Relaxed structures: amorphous Hf61La31Zr8 oxide

A learned potential made each cell by melting and quenching, and DFT then relaxed it at 0 K.

A cell of the glass, with its volume free (Hf21La10O63Zr3), relaxed in r2SCAN+rVV10:
97
Lattice="10.9841 0 0 0 10.9841 0 0 0 10.9841" pbc="T T T"
O 8.745 6.825 0.129
O 5.19 1.652 0.19
O 9.477 9.848 0.152
Hf 6.168 10.875 0.184
O 2.456 0.318 0.253
O 0.977 8.755 0.317
O 8.01 3.848 0.505
Hf 9.72 5.061 0.587
O 10.179 1.397 0.759
O 0.28 3.787 0.782
Hf 2.266 4.296 0.762
Hf 6.832 7.228 1.056
Hf 10.005 8.169 1.095
Hf 2.721 9.575 1.241
O 4.316 4.277 1.291
O 0.037 6.468 1.499
O 4.633 10.269 1.469
O 7.284 0.025 1.868
Zr 9.366 0.077 2.016
O 5.106 7.58 1.976
O 6.594 5.526 2.197
O 2.555 5.799 2.198
La 4.031 1.65 2.322
O 8.273 8.126 2.288
O 1.973 2.918 2.419
Hf 10.827 2.691 2.507
Hf 7.623 3.812 2.598
O 9.548 4.529 2.597
Hf 4.576 5.714 2.816
O 8.749 2.033 2.869
O 6.142 2.536 2.949
O 10.524 9.177 2.867
O 2.207 8.443 2.983
O 0.059 0.738 3.102
O 2.618 10.818 3.135
Hf 1.117 6.818 3.248
La 4.667 9.157 3.704
Hf 7.046 0.939 3.78
O 8.681 10.704 4.141
O 5.23 0.315 4.177
O 4.484 4.36 4.246
O 10.21 6.766 4.163
Hf 1.018 10.241 4.176
Hf 8.809 8.401 4.316
O 10.967 3.489 4.423
O 7.836 4.289 4.629
O 4.789 6.945 4.606
O 6.858 8.848 4.566
La 2.434 3.483 4.824
O 1.805 5.815 4.803
Hf 9.683 4.963 4.94
O 1.38 8.713 5.645
O 0.993 0.6 5.66
O 7.242 1.458 5.717
O 4.072 2.197 5.832
O 8.19 7.018 5.799
O 9.904 9.395 5.751
La 5.925 3.643 6.122
Hf 6.217 7.591 6.068
Hf 8.952 0.255 6.217
La 2.975 7.151 6.317
O 4.642 8.977 6.32
La 5.133 0.324 6.758
O 9.739 1.909 6.94
O 10.001 5.028 6.921
O 5.818 5.829 6.946
O 1.553 3.659 7.05
Hf 0.787 1.819 7.252
O 7.497 10.434 7.293
Hf 0.024 8.691 7.351
O 0.951 6.804 7.899
O 6.691 8.163 8.141
O 10.024 10.532 8.102
La 8.088 6.037 8.236
O 2.131 0.857 8.419
O 4.954 2.137 8.442
Zr 0.476 4.768 8.402
O 7.225 3.867 8.515
O 9.467 8.031 8.531
O 3.603 7.218 8.581
O 1.37 9.211 8.71
O 0.14 2.616 9.032
Zr 8.171 9.572 8.981
La 8.818 2.457 9.341
Hf 5.104 8.194 9.477
O 4.85 10.359 9.454
O 9.789 4.838 9.555
Hf 3.647 1.276 9.66
Hf 1.948 7.555 9.728
O 7.663 0.421 9.885
La 0.418 0.061 10.102
La 5.516 3.939 10.2
O 1.61 5.562 10.15
O 3.05 3.091 10.333
O 5.936 6.448 10.313
O 6.756 8.915 10.71
O 3.502 8.293 10.855

A cell of the glass, with its volume free (Hf22La12O66Zr2), relaxed in r2SCAN+rVV10:
102
Lattice="11.2703 0 0 0 11.2703 0 0 0 11.2703" pbc="T T T"
O 5.341 8.148 0.041
O 1.366 8.864 0.694
O 5.68 10.445 1.12
O 7.707 3.156 1.193
O 2.073 3.596 1.229
La 0.759 6.668 1.224
O 7.69 7.072 1.16
La 5.708 1.482 1.339
La 3.542 9.051 1.432
O 9.574 1.148 1.462
Hf 0.387 2.439 1.646
O 4.666 4.43 1.647
Hf 6.894 8.91 1.664
La 10.716 10.287 1.74
O 10.327 7.81 2.074
La 6.86 5.222 2.33
O 0.995 0.675 2.506
O 10.338 3.388 2.808
O 8.367 9.407 2.903
Hf 3.17 3.954 2.993
O 5.46 8.178 2.974
O 4.062 2.039 3.058
O 1.901 5.483 3.133
Hf 8.773 2.123 3.156
O 6.907 1.419 3.323
O 1.789 7.941 3.312
O 3.182 10.388 3.383
O 1.563 2.843 3.719
Hf 2.505 1.021 3.842
Hf 9.514 8.038 3.9
O 8.131 6.579 4.011
O 7.804 3.854 4.055
O 11.056 9.607 4.119
O 9.584 0.785 4.415
O 4.543 4.59 4.38
Hf 1.83 9.447 4.602
O 10.724 6.309 4.654
Hf 1.48 6.436 4.788
Hf 5.082 8.434 4.908
La 5.712 2.519 5.045
Zr 9.062 5.067 5.174
O 1.322 0.013 5.355
O 3.39 7.233 5.402
O 3.067 1.877 5.668
O 6.524 9.432 5.847
Hf 10.382 10.866 5.757
O 5.135 0.474 5.864
O 5.757 6.834 5.901
O 3.63 9.621 5.891
O 9.588 8.685 5.979
La 0.931 2.828 6.131
O 9.664 3.381 6.101
O 1.226 8.186 6.112
O 2.164 5.047 6.187
Hf 4.294 5.417 6.223
O 8.255 5.682 6.847
O 10.886 1.176 6.874
O 7.204 1.871 7.005
Hf 6.642 11.14 7.011
Hf 3.422 0.403 7.101
O 5.067 3.826 7.052
O 8.752 11.186 7.093
La 7.344 7.773 7.37
Hf 10.921 8.101 7.486
Hf 3.117 8.326 7.485
Hf 9.213 2.023 7.573
O 10.979 6.105 7.558
O 3.797 6.362 8.062
O 10.91 10.047 8.059
O 2.636 10.131 8.069
O 2.044 1.479 8.23
O 5.099 0.28 8.42
O 10.968 3.391 8.354
O 7.155 9.966 8.632
La 1.626 5.552 8.71
O 1.465 7.908 8.672
O 4.906 8.523 8.685
O 9.278 8.096 8.765
La 9.334 5.138 8.893
La 5.878 2.704 8.999
O 8.271 3.111 9.23
Zr 9.162 10.329 9.213
O 9.821 1.004 9.458
Hf 0.738 2.229 9.645
O 7.232 6.77 9.669
O 2.085 3.688 9.882
Hf 5.013 6.764 9.887
O 5.265 4.775 10.022
La 1.394 10.176 9.986
Hf 5.626 10.053 10.179
O 7.132 0.954 10.608
O 10.333 6.342 10.73
O 3.7 10.257 10.694
O 4.47 2.358 10.839
O 3.177 6.212 10.828
Hf 8.815 7.682 10.83
O 10.17 9.501 10.775
O 7.667 9.415 11.04
Hf 8.78 2.119 11.056
O 10.66 3.104 11.143
O 0.862 0.924 11.171
Hf 3.642 4.127 11.155

A cell of the glass, with its volume free (Hf21La10O63Zr3), relaxed in r2SCAN+rVV10:
97
Lattice="10.9217 0 0 0 10.9217 0 0 0 10.9217" pbc="T T T"
La 0.889 9.527 0.054
Hf 7.83 9.824 0.204
La 7.107 3.291 0.287
O 9.758 10.675 0.308
La 3.329 4.638 0.386
O 9.879 5.685 0.485
O 5.882 9.629 0.812
O 7.593 0.889 0.946
Hf 10.703 4.001 0.924
O 7.146 6.259 0.873
O 3.191 10.181 1.141
O 10.744 8.046 1.624
Hf 9.488 1.307 1.694
Hf 8.908 6.914 1.737
Hf 2.189 1.174 1.937
O 5.64 2.379 1.857
O 1.361 4.94 1.989
O 8.121 8.804 2.007
O 8.917 3.408 2.135
O 2.832 7.738 2.106
O 0.422 2.29 2.162
O 4.735 5.201 2.24
O 3.09 2.988 2.308
La 5.515 7.323 2.337
O 1.03 10.546 2.605
Hf 1.126 6.854 2.674
La 6.121 0.265 2.802
O 8.789 0.417 3.279
Hf 5.13 3.573 3.338
O 10.105 6.093 3.251
Hf 2.741 9.458 3.332
O 3.589 0.495 3.374
O 7.637 6.461 3.445
Hf 1.851 3.843 3.763
O 4.752 9.08 3.781
La 9.926 9.44 3.813
Hf 8.866 4.398 3.932
O 1.096 8.274 4.157
O 6.802 4.141 4.278
O 2.082 5.862 4.323
O 5.577 1.824 4.543
O 10.904 4.01 4.53
O 1.905 2.033 4.708
O 8.729 2.585 4.847
O 3.743 3.915 4.829
O 5.177 6.758 5.086
Zr 7.286 6.78 5.449
O 2.791 9.936 5.384
Hf 3.659 1.105 5.462
O 9.096 7.938 5.461
O 8.833 5.367 5.771
Hf 3.566 5.697 5.823
La 10.785 2.061 5.871
Hf 7.044 2.481 5.893
La 0.132 6.463 5.875
O 10.701 10.588 5.911
O 6.752 8.66 5.979
Hf 4.723 8.824 5.958
O 5.08 10.752 6.201
O 3.057 7.614 6.664
O 1.93 4.919 6.769
O 7.505 0.77 6.886
O 4.903 2.118 7.009
O 6.666 4.144 7.001
Hf 1.248 9.837 6.964
O 2.44 0.73 7.127
O 8.99 2.892 7.437
O 0.127 8.271 7.419
La 8.616 8.886 7.571
O 4.484 5.6 7.671
O 7.539 6.73 7.741
Hf 8.565 4.795 7.762
O 10.468 5.403 8.034
Hf 5.84 0.441 8.055
O 4.923 8.985 8.109
O 0.645 2.547 8.196
Hf 5.151 3.688 8.354
Zr 1.239 4.522 8.609
Hf 3.631 7.282 8.648
O 0.555 10.743 8.713
La 9.397 1.26 8.969
Zr 2.211 1.446 9.013
O 3.235 3.243 9.014
O 6.377 2.221 9.163
O 7.406 10.496 9.207
O 4.203 0.412 9.44
O 7.919 4.864 9.607
O 2.371 6.008 9.55
O 2.624 8.818 9.572
Hf 6.833 6.543 9.847
O 5.406 4.724 10.114
O 8.178 8.089 10.084
O 4.956 7.469 10.263
O 1.205 3.766 10.532
Hf 4.29 9.635 10.465
O 9.568 2.559 10.794
O 1.705 0.979 10.914

A cell of the glass, with its volume free (Hf21La12O66Zr3), relaxed in r2SCAN+rVV10:
102
Lattice="11.2079 0 0 0 11.2079 0 0 0 11.2079" pbc="T T T"
O 10.08 2.906 0.017
Hf 11.161 9.143 0.163
Hf 2.815 2.905 0.35
Hf 5.112 10.85 0.332
O 6.289 1.306 0.544
Zr 2.663 7.723 0.744
Hf 8.238 2.505 0.987
Hf 5.609 5.025 1.136
O 3.791 1.176 1.219
La 10.992 4.98 1.223
O 10.859 10.904 1.206
O 8.96 6.452 1.259
O 3.931 9.401 1.33
Hf 7.963 10.659 1.458
O 4.435 6.595 1.723
O 1.457 2.968 2.009
O 6.775 3.611 2.028
O 1.058 8.86 1.989
O 1.729 6.291 2.115
La 1.88 11.123 2.087
O 4.025 3.986 2.321
O 9.346 3.663 2.436
O 6.057 10.629 2.434
O 8.033 1.128 2.536
O 8.851 9.303 2.661
La 5.464 1.794 2.988
Hf 8.605 7.343 2.96
O 6.523 8.083 3.098
Hf 3.318 5.668 3.186
Hf 4.782 9.167 3.202
O 7.244 5.754 3.443
O 10.458 6.647 3.54
Hf 0.915 7.797 3.685
O 3.078 7.88 3.741
Hf 8.119 4.052 3.95
O 3.806 10.835 3.897
Hf 1.597 2.878 3.979
O 1.575 0.888 4.303
O 1.957 4.82 4.431
O 0.21 9.351 4.719
O 6.64 3.021 4.77
O 4.564 5.722 4.83
O 11.074 3.006 4.924
Hf 6.246 6.932 4.859
O 3.51 2.631 4.972
La 7.857 10.047 5.055
O 8.199 7.629 5.215
O 5.312 8.713 5.192
O 8.338 0.986 5.539
Hf 3.197 0.672 5.566
O 8.793 4.963 5.632
O 1.174 7.165 5.668
La 11.201 5.123 5.903
O 5.356 0.686 6.007
Zr 4.022 4.347 6.356
La 3.323 8.005 6.385
La 10.428 1.302 6.512
Hf 6.97 2.038 6.579
Hf 11.144 8.674 6.608
O 6.294 6.357 6.775
O 3.416 10.394 6.893
O 9.861 10.177 6.969
O 2.205 3.92 7.071
O 7.094 9.695 7.123
O 1.72 1.22 7.178
Hf 8.273 6.484 7.151
O 10.247 7.039 7.323
O 5.447 3.373 7.358
O 3.604 5.983 7.53
O 8.619 2.671 7.609
Hf 5.378 10.508 7.658
O 1.411 8.692 7.908
O 11.122 4.282 8.122
O 6.727 0.797 8.269
O 4.729 8.665 8.255
Zr 1.527 2.851 8.584
O 8.237 5.227 8.666
O 7.783 7.698 8.803
O 10.858 1.87 8.915
La 2.2 10.699 9.024
La 5.311 6.688 9.062
La 8.441 10.027 9.093
Hf 9.434 3.652 9.249
La 1.223 6.22 9.165
O 3.227 2.285 9.537
La 5.658 2.405 9.635
O 4.605 11.076 9.611
O 10.921 10.449 9.762
O 10.128 5.422 10.282
O 3.244 6.885 10.294
O 7.679 3.363 10.442
Hf 8.526 6.637 10.446
O 1.57 4.132 10.46
Hf 10.771 1.008 10.829
O 9.337 8.511 10.777
O 1.959 9.482 10.922
O 4.565 4.058 10.999
O 6.635 6.14 11.029
O 8.744 0.621 11.132
O 1.514 1.27 11.097
O 0.696 7.218 11.137
O 6.808 9.858 11.149

A cell of the glass, with its volume free (Hf21La10O63Zr3), relaxed in r2SCAN+rVV10:
97
Lattice="11.0404 0 0 0 11.0404 0 0 0 11.0404" pbc="T T T"
O 8.665 3.621 0.095
O 4.009 7.18 0.3
O 0.012 10.834 0.256
O 6.125 5.442 0.489
O 3.11 9.772 0.468
O 8.467 6.85 0.572
Hf 10.424 1.828 0.718
Hf 9.76 5.246 0.671
La 7.087 0.136 0.753
Hf 2.1 6.65 0.939
La 10.273 8.769 1.153
O 5.671 9.235 1.159
Hf 6.808 3.798 1.345
Zr 6.485 7.287 1.278
O 10.948 3.689 1.458
O 1.35 1.393 1.643
O 10.929 6.486 1.786
O 2.178 5.077 2.215
O 8.558 10.136 2.189
O 4.091 0.365 2.422
O 8.424 4.643 2.405
O 7.17 2.098 2.473
O 2.592 7.713 2.533
Hf 3.957 9.278 2.474
O 9.697 1.416 2.569
O 5.546 4.271 2.801
O 5.194 7.439 2.895
O 7.751 7.553 2.894
Hf 1.196 3.592 3.144
O 3.075 2.827 3.237
Hf 2.388 0.88 3.442
Zr 8.79 2.927 3.65
O 10.796 9.192 3.58
O 2.293 9.914 3.688
La 3.803 5.647 3.762
Zr 9.428 10.637 3.847
La 5.229 2.261 3.933
La 9.704 6.539 3.907
O 5.171 9.657 4.123
O 10.383 4.172 4.226
O 0.838 1.883 4.331
Hf 6.505 8.085 4.43
O 8.166 9.432 4.906
O 9.309 1.308 5.103
O 1.907 4.335 5.122
Hf 1.267 8.905 5.125
O 3.418 0.862 5.27
O 7.704 3.272 5.334
O 5.305 6.69 5.374
O 7.997 6.854 5.408
O 6.364 0.802 5.512
O 2.42 7.269 5.527
O 4.748 3.882 5.617
O 10.606 7.766 5.823
Hf 4.907 10.598 5.947
La 11.036 2.994 6.249
O 0.616 10.479 6.27
O 3.052 9.517 6.386
La 6.716 5.113 6.499
O 5.744 8.879 6.536
Hf 7.942 1.239 6.616
Hf 3.123 4.013 6.705
Hf 4.035 7.681 6.72
Hf 8.822 8.43 6.657
Hf 2.246 0.229 7.203
O 8.544 10.481 7.284
O 1.973 2.233 7.358
O 3.9 5.749 7.405
O 4.242 0.446 7.748
O 9.239 2.358 7.847
O 7.677 7.243 7.824
O 1.258 4.539 7.934
O 6.671 1.808 8.17
O 9.986 8.346 8.404
O 3.969 3.432 8.626
La 0.83 6.804 8.679
O 3.819 8.014 8.723
O 7.033 4.583 8.76
La 10.119 10.739 9.042
O 1.608 10.798 9.041
Hf 4.937 1.594 9.271
Hf 7.935 2.915 9.368
Hf 2.005 3.366 9.475
Hf 8.43 7.502 9.632
La 4.788 5.637 9.657
O 9.974 5.918 9.791
O 0.517 2.195 10.084
O 5.406 10.837 10.075
O 6.354 7.751 10.167
Hf 4.634 8.957 10.312
O 3.181 1.802 10.367
O 2.279 5.142 10.386
O 8.844 1.194 10.482
O 8.7 9.339 10.456
O 6.239 2.514 10.73
O 0.987 7.782 10.717
Hf 1.999 0.305 11.008

A cell of the glass, with its volume free (Hf21La10O63Zr3), relaxed in r2SCAN+rVV10:
97
Lattice="10.959 0 0 0 10.959 0 0 0 10.959" pbc="T T T"
Hf 0.628 2.842 0.016
La 9.039 0.607 0.108
Hf 6.159 4.049 0.123
Zr 4.656 1.4 0.625
O 2.171 7.606 0.686
O 7.607 9.377 0.724
O 5.269 10.435 0.917
O 10.306 9.463 1.008
O 5.056 7.794 1.097
O 6.453 5.706 1.299
La 0.625 6.119 1.339
O 7.997 3.744 1.475
O 9.28 7.071 1.544
O 3.587 5.459 1.635
O 2.917 1.966 1.708
O 2.232 10.058 1.675
O 10.894 1.749 1.769
O 1.231 3.921 1.755
O 5.214 3.283 1.866
O 8.048 0.769 2.133
Hf 6.755 10.257 2.45
Hf 8.087 5.573 2.498
Hf 1.519 0.71 2.599
Hf 5.166 6.545 2.734
O 5.651 1.045 2.772
Hf 3.247 3.785 2.776
Hf 7.244 2.474 2.899
Hf 10.159 8.757 2.992
O 9.975 5.097 3.221
O 0.951 7.606 3.197
Hf 10.841 3.277 3.417
Hf 2.447 9 3.447
O 8.366 9.478 3.436
O 6.962 7.139 3.452
O 3.912 7.731 3.674
O 0.449 10.156 3.776
O 9.076 2.409 3.857
O 7.129 4.393 3.936
O 3.138 10.925 3.904
O 1.31 1.941 4.14
O 4.498 5.119 4.107
O 1.898 4.429 4.229
O 6.015 9.875 4.351
Hf 4.855 0.64 4.669
O 3.956 2.677 4.679
O 9.637 7.77 4.752
O 6.529 2.052 5.022
Hf 7.628 8.386 5.108
Hf 5.598 3.846 5.25
O 10.8 3.501 5.509
La 2.642 6.383 5.512
O 2.39 8.813 5.519
La 9.688 5.616 5.772
Zr 1.828 2.916 5.941
O 7.592 6.461 5.96
La 9.191 1.661 6.089
O 8.88 9.811 6.307
La 0.388 9.457 6.4
O 4.718 0.309 6.615
O 0.8 1.387 6.946
O 6.561 8.653 6.894
O 0.7 7.188 6.997
O 4.231 6.77 7.062
O 8.57 3.527 7.183
O 5.278 4.104 7.204
O 1.886 4.675 7.226
La 4.135 9.146 7.376
O 3.244 2.446 7.498
O 7.896 0.845 7.941
La 6.402 6.303 7.937
O 9.702 5.736 8.123
Hf 7.834 9.818 8.054
O 1.906 10.044 8.194
La 5.707 1.619 8.336
Zr 2.102 1.129 8.663
Hf 3.501 4.234 8.677
Hf 0.636 6.112 8.686
Hf 9.142 4.024 9.005
O 6.056 10.27 9.015
O 9.387 9.751 9.389
O 7.413 7.936 9.546
O 2.025 3.076 9.61
O 7.443 4.625 9.637
O 2.413 5.765 9.612
O 4.167 8.289 9.633
O 3.739 0.625 9.823
O 4.969 5.443 9.807
O 9.806 2.438 10.012
O 10.907 7.471 10.031
O 4.587 3.072 10.054
O 10.863 4.696 10.228
O 0.879 0.849 10.332
La 1.456 9.452 10.527
Hf 5.838 9.03 10.581
Hf 9.092 8.216 10.747
O 6.576 1.898 10.865
Hf 3.752 6.711 10.877
